Relaxed crystal structures

NaGaCl4 (P212121), relaxed in r2SCAN+rVV10:
{"group": "P2_12_12_1", "cell": {"a": 6.124, "b": 9.681, "c": 10.057}, "sites": [["Na", "4a", 0.0598, 0.0381, 0.3694], ["Ga", "4a", 0.0337, 0.7361, 0.7126], ["Cl", "4a", 0.137, 0.5579, 0.5964], ["Cl", "4a", 0.172, 0.7284, 0.913], ["Cl", "4a", 0.1758, 0.9236, 0.6247], ["Cl", "4a", 0.1768, 0.7575, 0.2844]]}

Na2MgCl4 (Pbam), relaxed in r2SCAN+rVV10:
{"group": "Pbam", "cell": {"a": 6.84, "b": 11.77, "c": 3.776}, "sites": [["Mg", "2a", 0, 0, 0], ["Na", "4h", 0.0842, 0.3198, 0.5], ["Cl", "4h", 0.2385, 0.0448, 0.5], ["Cl", "4g", 0.3778, 0.3035, 0]]}

Na2ZnCl4 (I-4), relaxed in r2SCAN+rVV10:
{"group": "I-4", "cell": {"a": 5.81, "c": 11.362}, "sites": [["Zn", "2a", 0, 0, 0], ["Na", "2b", 0, 0, 0.5], ["Na", "2c", 0, 0.5, 0.25], ["Cl", "8g", 0.237, 0.2052, 0.1192]]}

Na2ZnCl4 (I-42d), relaxed in r2SCAN+rVV10:
{"group": "I-42d", "cell": {"a": 9.302, "c": 8.015}, "sites": [["Zn", "4b", 0, 0, 0.5], ["Na", "8d", 0.2419, 0.25, 0.125], ["Cl", "16e", 0.2857, 0.5414, 0.129]]}

Na2CdCl4 (I-42d), relaxed in r2SCAN+rVV10:
{"group": "I-42d", "cell": {"a": 9.148, "c": 8.15}, "sites": [["Cd", "4b", 0, 0, 0.5], ["Na", "8d", 0.2112, 0.25, 0.125], ["Cl", "16e", 0.2426, 0.545, 0.0984]]}

Na2CaCl4 (I-42d), relaxed in r2SCAN+rVV10:
{"group": "I-42d", "cell": {"a": 8.582, "c": 8.585}, "sites": [["Ca", "4b", 0, 0, 0.5], ["Na", "8d", 0.0593, 0.25, 0.125], ["Cl", "16e", 0.1914, 0.5375, 0.0632]]}

Na2MgCl4 (I-42d), relaxed in r2SCAN+rVV10:
{"group": "I-42d", "cell": {"a": 9.319, "c": 8.021}, "sites": [["Mg", "4b", 0, 0, 0.5], ["Na", "8d", 0.2278, 0.25, 0.125], ["Cl", "16e", 0.2705, 0.5417, 0.1153]]}

NaLiCl2 (P-4n2), relaxed in r2SCAN+rVV10:
{"group": "P-4n2", "cell": {"a": 6.443, "c": 3.917}, "sites": [["Li", "2a", 0, 0, 0], ["Na", "2c", 0, 0.5, 0.25], ["Cl", "4f", 0.2905, 0.2095, 0.25]]}

NaLiCaCl4 (Cc), relaxed in r2SCAN+rVV10:
{"group": "Cc", "cell": {"a": 8.103, "b": 12.959, "c": 7.649, "beta": 122.2}, "sites": [["Li", "4a", 0.625, 0.8792, 0.25], ["Na", "4a", 0.7635, 0.8627, 0.7605], ["Ca", "4a", 0.7287, 0.3822, 0.719], ["Cl", "4a", 0.6111, 0.7337, 0.4291], ["Cl", "4a", 0.4042, 0.0179, 0.0448], ["Cl", "4a", 0.0891, 0.2832, 0.9556], ["Cl", "4a", 0.3795, 0.4741, 0.525]]}

Na2CdCl4 (P-4), relaxed in r2SCAN+rVV10:
{"group": "P-4", "cell": {"a": 6.739, "c": 3.942}, "sites": [["Cd", "1a", 0, 0, 0], ["Na", "2g", 0, 0.5, 0.2485], ["Cl", "4h", 0.2774, 0.1922, 0.2595]]}

Na2CdCl4 (I-42d), relaxed in r2SCAN:
{"group": "I-42d", "cell": {"a": 9.369, "c": 8.174}, "sites": [["Cd", "4b", 0, 0, 0.5], ["Na", "8d", 0.2193, 0.25, 0.125], ["Cl", "16e", 0.2521, 0.5439, 0.1057]]}

NaCaCl3 (Imm2), relaxed in r2SCAN+rVV10:
{"group": "Imm2", "cell": {"a": 3.983, "b": 5.429, "c": 12.184}, "sites": [["Ca", "2a", 0, 0, 0.345], ["Na", "2a", 0, 0, 0.6611], ["Cl", "2b", 0, 0.5, -0.0013], ["Cl", "2b", 0, 0.5, 0.3211], ["Cl", "2b", 0, 0.5, 0.6915]]}

NaSnCl3 (Imm2), relaxed in r2SCAN+rVV10:
{"group": "Imm2", "cell": {"a": 4.068, "b": 5.573, "c": 12.446}, "sites": [["Sn", "2a", 0, 0, 0.349], ["Na", "2a", 0, 0, 0.6647], ["Cl", "2b", 0, 0.5, 0.0123], ["Cl", "2b", 0, 0.5, 0.319], ["Cl", "2b", 0, 0.5, 0.6917]]}

NaMgCl3 (R-3), relaxed in r2SCAN+rVV10:
{"group": "R-3", "cell": {"a": 6.476, "c": 18.423}, "sites": [["Na", "6c", 0, 0, 0.3525], ["Mg", "6c", 0, 0, 0.1609], ["Cl", "18f", 0.3242, 0.0276, 0.2438]]}

Na2Ca3Cl8 (Pmmm), relaxed in r2SCAN+rVV10:
{"group": "Pmmm", "cell": {"a": 4.021, "b": 5.352, "c": 16.126}, "sites": [["Ca", "1a", 0, 0, 0], ["Ca", "2t", 0.5, 0.5, 0.3743], ["Na", "2q", 0, 0, 0.2302], ["Cl", "1e", 0, 0.5, 0], ["Cl", "2s", 0.5, 0, 0.1202], ["Cl", "2r", 0, 0.5, 0.2661], ["Cl", "2s", 0.5, 0, 0.3659], ["Cl", "1g", 0, 0.5, 0.5]]}

NaCaCl3 (Cmcm), relaxed in PBEsol:
{"group": "Cmcm", "cell": {"a": 5.361, "b": 17.802, "c": 5.526}, "sites": [["Ca", "4c", 0, 0.0804, 0.25], ["Na", "4c", 0, 0.7501, 0.25], ["Cl", "4c", 0, 0.9265, 0.25], ["Cl", "4c", 0, 0.5951, 0.25], ["Cl", "4c", 0, 0.2323, 0.25]]}
